Relaxed crystal structures

ThTiO4 (I41/amd), relaxed in r2SCAN:
{"group": "I4_1/amd", "origin": 2, "cell": {"a": 7.322, "c": 6.676}, "sites": [["Th", "4a", 0, 0.75, 0.125], ["Ti", "4b", 0, 0.25, 0.375], ["O", "16h", 0, 0.0671, 0.1919]]}

ThTiO4 (I41/a), relaxed in r2SCAN:
{"group": "I4_1/a", "origin": 2, "cell": {"a": 5.242, "c": 11.439}, "sites": [["Th", "4a", 0, 0.25, 0.125], ["Ti", "4b", 0, 0.25, 0.625], ["O", "16f", 0.1589, 0.0056, 0.2924]]}

Ti9SnO20 (I-4), relaxed in r2SCAN:
{"group": "I-4", "cell": {"a": 8.482, "c": 9.708}, "sites": [["Sn", "2a", 0, 0, 0], ["Ti", "2d", 0, 0.5, 0.75], ["Ti", "8g", 0.4014, 0.8009, 0.0002], ["Ti", "8g", 0.1017, 0.2033, 0.2549], ["O", "4e", 0, 0, 0.2125], ["O", "4f", 0, 0.5, 0.9564], ["O", "8g", 0.397, 0.8031, 0.2045], ["O", "8g", 0.402, 0.8012, 0.7926], ["O", "8g", 0.1056, 0.2059, 0.0481], ["O", "8g", 0.0998, 0.1988, 0.4565]]}
